Relaxed structures from a DFT study of the etch step *NH + HCl(g) → Cl (on 1 Ti) + *NH-H (HCl splitting its H-Cl bond; once the site has reacted with 1 HCl) on bare TiN(100)

They can include metastable forms and reference structures, such as a clean host or a free molecule. Learned potentials proposed many of the starting structures, and made any amorphous part.

A slab (ClHN52Ti52), relaxed in r2SCAN+rVV10 with the first 52 atoms held:
106
Lattice="10.77 0 0 0 10.77 0 0 0 25" pbc="T T F"
N 0 0 6
Ti 2.071 0.414 6
N 4.142 0.828 6
Ti 6.213 1.243 6
N 8.285 1.657 6
Ti 10.356 2.071 6
N 1.657 2.485 6
Ti 3.728 2.9 6
N 5.799 3.314 6
Ti 7.87 3.728 6
N 9.941 4.142 6
Ti 1.243 4.557 6
N 3.314 4.971 6
Ti 5.385 5.385 6
N 7.456 5.799 6
Ti 9.527 6.213 6
N 0.828 6.628 6
Ti 2.9 7.042 6
N 4.971 7.456 6
Ti 7.042 7.87 6
N 9.113 8.285 6
Ti 0.414 8.699 6
N 2.485 9.113 6
Ti 4.557 9.527 6
N 6.628 9.941 6
Ti 8.699 10.356 6
Ti 0 0 8.112
N 2.071 0.414 8.112
Ti 4.142 0.828 8.112
N 6.213 1.243 8.112
Ti 8.285 1.657 8.112
N 10.356 2.071 8.112
Ti 1.657 2.485 8.112
N 3.728 2.9 8.112
Ti 5.799 3.314 8.112
N 7.87 3.728 8.112
Ti 9.941 4.142 8.112
N 1.243 4.557 8.112
Ti 3.314 4.971 8.112
N 5.385 5.385 8.112
Ti 7.456 5.799 8.112
N 9.527 6.213 8.112
Ti 0.828 6.628 8.112
N 2.9 7.042 8.112
Ti 4.971 7.456 8.112
N 7.042 7.87 8.112
Ti 9.113 8.285 8.112
N 0.414 8.699 8.112
Ti 2.485 9.113 8.112
N 4.557 9.527 8.112
Ti 6.628 9.941 8.112
N 8.699 10.356 8.112
Ti 2.068 0.406 10.228
N 4.141 0.829 10.237
Ti 6.212 1.245 10.22
N 8.284 1.659 10.237
Ti 10.356 2.067 10.23
N 1.657 2.489 10.237
Ti 3.728 2.9 10.218
N 5.798 3.315 10.235
Ti 7.867 3.73 10.219
N 9.941 4.142 10.241
Ti 1.242 4.575 10.225
N 3.315 4.971 10.239
Ti 5.382 5.383 10.217
N 7.46 5.8 10.239
Ti 9.549 6.223 10.227
Ti 2.873 7.039 10.228
N 4.969 7.455 10.238
Ti 7.052 7.872 10.229
N 9.115 8.287 10.241
Ti 0.417 8.682 10.231
N 2.485 9.111 10.241
Ti 4.551 9.527 10.231
N 6.627 9.942 10.237
Ti 8.707 10.356 10.228
N 0.003 10.765 10.241
N 0.827 6.627 10.275
Ti 10.758 0.097 12.231
Ti 4.143 0.846 12.233
Ti 8.267 1.663 12.234
Ti 1.668 2.507 12.231
Ti 5.798 3.315 12.232
Ti 9.925 4.122 12.24
Ti 3.336 4.972 12.237
Ti 7.452 5.782 12.231
Ti 4.994 7.446 12.232
Ti 9.02 8.274 12.233
Ti 2.578 9.125 12.234
Ti 6.607 9.953 12.234
N 9.511 6.21 12.342
N 2.917 7.045 12.341
N 2.073 0.418 12.385
N 6.212 1.248 12.386
N 10.35 2.079 12.401
N 3.734 2.899 12.383
N 7.864 3.728 12.385
N 1.25 4.536 12.375
N 5.386 5.381 12.383
Ti 0.848 6.495 12.402
N 7.038 7.867 12.401
N 4.562 9.531 12.4
N 8.695 10.361 12.385
N 0.403 8.751 12.488
H 0.445 8.532 13.499
Cl 0.814 6.712 14.81

A slab (Cl2H2N52Ti52), relaxed in r2SCAN+rVV10 with the first 52 atoms held:
108
Lattice="10.77 0 0 0 10.77 0 0 0 25" pbc="T T F"
N 0 0 6
Ti 2.071 0.414 6
N 4.142 0.828 6
Ti 6.213 1.243 6
N 8.285 1.657 6
Ti 10.356 2.071 6
N 1.657 2.485 6
Ti 3.728 2.9 6
N 5.799 3.314 6
Ti 7.87 3.728 6
N 9.941 4.142 6
Ti 1.243 4.557 6
N 3.314 4.971 6
Ti 5.385 5.385 6
N 7.456 5.799 6
Ti 9.527 6.213 6
N 0.828 6.628 6
Ti 2.9 7.042 6
N 4.971 7.456 6
Ti 7.042 7.87 6
N 9.113 8.285 6
Ti 0.414 8.699 6
N 2.485 9.113 6
Ti 4.557 9.527 6
N 6.628 9.941 6
Ti 8.699 10.356 6
Ti 0 0 8.112
N 2.071 0.414 8.112
Ti 4.142 0.828 8.112
N 6.213 1.243 8.112
Ti 8.285 1.657 8.112
N 10.356 2.071 8.112
Ti 1.657 2.485 8.112
N 3.728 2.9 8.112
Ti 5.799 3.314 8.112
N 7.87 3.728 8.112
Ti 9.941 4.142 8.112
N 1.243 4.557 8.112
Ti 3.314 4.971 8.112
N 5.385 5.385 8.112
Ti 7.456 5.799 8.112
N 9.527 6.213 8.112
Ti 0.828 6.628 8.112
N 2.9 7.042 8.112
Ti 4.971 7.456 8.112
N 7.042 7.87 8.112
Ti 9.113 8.285 8.112
N 0.414 8.699 8.112
Ti 2.485 9.113 8.112
N 4.557 9.527 8.112
Ti 6.628 9.941 8.112
N 8.699 10.356 8.112
Ti 2.073 0.389 10.231
N 4.141 0.828 10.237
Ti 6.213 1.245 10.217
N 8.285 1.656 10.236
Ti 10.357 2.067 10.227
N 1.658 2.486 10.237
Ti 3.729 2.898 10.215
N 5.797 3.315 10.234
Ti 7.866 3.728 10.217
N 9.941 4.143 10.238
Ti 1.24 4.58 10.231
N 3.312 4.975 10.239
Ti 5.379 5.383 10.216
N 7.457 5.799 10.237
Ti 9.544 6.224 10.232
Ti 2.875 7.057 10.242
N 4.968 7.455 10.241
Ti 7.049 7.871 10.227
N 9.118 8.287 10.241
Ti 0.427 8.69 10.233
Ti 4.537 9.523 10.232
N 6.625 9.941 10.236
Ti 8.709 10.354 10.227
N 0.004 10.767 10.241
N 0.827 6.632 10.257
N 2.483 9.11 10.258
Ti 10.76 0.102 12.229
Ti 4.144 0.851 12.233
Ti 8.265 1.658 12.232
Ti 1.669 2.51 12.229
Ti 5.799 3.315 12.231
Ti 9.927 4.117 12.235
Ti 3.334 4.968 12.235
Ti 7.452 5.781 12.23
Ti 4.996 7.442 12.237
Ti 9.012 8.271 12.229
Ti 6.605 9.953 12.231
Ti 0.839 6.513 12.329
Ti 2.601 9.129 12.33
N 2.071 0.43 12.359
N 6.214 1.249 12.384
N 10.35 2.078 12.4
N 3.734 2.9 12.382
N 7.864 3.726 12.384
N 1.248 4.535 12.376
N 5.387 5.378 12.383
N 9.511 6.208 12.36
N 2.915 7.032 12.351
N 7.035 7.865 12.4
N 4.579 9.537 12.377
N 8.697 10.359 12.385
N 0.385 8.717 12.501
H 0.418 8.701 13.528
Cl 0.852 6.54 14.923
Cl 2.573 9.118 14.922
H 1.763 7.791 15.016

A slab (Cl2H2N52Ti52), relaxed in r2SCAN+rVV10 with the first 52 atoms held:
108
Lattice="10.77 0 0 0 10.77 0 0 0 25" pbc="T T F"
N 0 0 6
Ti 2.071 0.414 6
N 4.142 0.828 6
Ti 6.213 1.243 6
N 8.285 1.657 6
Ti 10.356 2.071 6
N 1.657 2.485 6
Ti 3.728 2.9 6
N 5.799 3.314 6
Ti 7.87 3.728 6
N 9.941 4.142 6
Ti 1.243 4.557 6
N 3.314 4.971 6
Ti 5.385 5.385 6
N 7.456 5.799 6
Ti 9.527 6.213 6
N 0.828 6.628 6
Ti 2.9 7.042 6
N 4.971 7.456 6
Ti 7.042 7.87 6
N 9.113 8.285 6
Ti 0.414 8.699 6
N 2.485 9.113 6
Ti 4.557 9.527 6
N 6.628 9.941 6
Ti 8.699 10.356 6
Ti 0 0 8.112
N 2.071 0.414 8.112
Ti 4.142 0.828 8.112
N 6.213 1.243 8.112
Ti 8.285 1.657 8.112
N 10.356 2.071 8.112
Ti 1.657 2.485 8.112
N 3.728 2.9 8.112
Ti 5.799 3.314 8.112
N 7.87 3.728 8.112
Ti 9.941 4.142 8.112
N 1.243 4.557 8.112
Ti 3.314 4.971 8.112
N 5.385 5.385 8.112
Ti 7.456 5.799 8.112
N 9.527 6.213 8.112
Ti 0.828 6.628 8.112
N 2.9 7.042 8.112
Ti 4.971 7.456 8.112
N 7.042 7.87 8.112
Ti 9.113 8.285 8.112
N 0.414 8.699 8.112
Ti 2.485 9.113 8.112
N 4.557 9.527 8.112
Ti 6.628 9.941 8.112
N 8.699 10.356 8.112
Ti 2.058 0.408 10.234
N 4.14 0.831 10.237
Ti 6.216 1.247 10.217
N 8.286 1.658 10.24
Ti 10.359 2.06 10.242
N 1.657 2.487 10.24
Ti 3.728 2.901 10.219
N 5.799 3.315 10.235
Ti 7.869 3.728 10.219
N 9.941 4.14 10.243
Ti 1.239 4.568 10.232
N 3.312 4.971 10.241
Ti 5.382 5.383 10.217
N 7.459 5.8 10.237
Ti 9.546 6.221 10.231
Ti 2.877 7.038 10.232
N 4.968 7.455 10.237
Ti 7.047 7.872 10.227
N 9.113 8.286 10.236
Ti 0.415 8.693 10.224
N 2.486 9.112 10.235
Ti 4.551 9.529 10.227
N 6.629 9.945 10.236
Ti 8.716 10.358 10.233
N 0.827 6.626 10.269
N 0.002 10.767 10.255
Ti 4.145 0.849 12.231
Ti 8.267 1.66 12.238
Ti 1.668 2.511 12.238
Ti 5.799 3.316 12.232
Ti 9.926 4.119 12.243
Ti 3.335 4.972 12.239
Ti 7.452 5.783 12.231
Ti 4.993 7.447 12.231
Ti 9.007 8.276 12.224
Ti 2.589 9.13 12.223
Ti 6.604 9.954 12.232
Ti 10.761 0.094 12.292
Ti 0.843 6.508 12.348
N 2.084 0.418 12.371
N 6.212 1.249 12.385
N 10.349 2.084 12.416
N 3.735 2.901 12.384
N 7.863 3.729 12.385
N 1.249 4.547 12.405
N 5.385 5.381 12.385
N 9.512 6.213 12.353
N 2.912 7.047 12.353
N 7.033 7.866 12.399
N 0.407 8.735 12.374
N 4.565 9.533 12.399
N 8.686 10.356 12.37
H 0.455 8.502 13.376
Cl 0.737 7.067 14.897
Cl 0.081 10.368 15.14
H 0.345 9.039 15.182
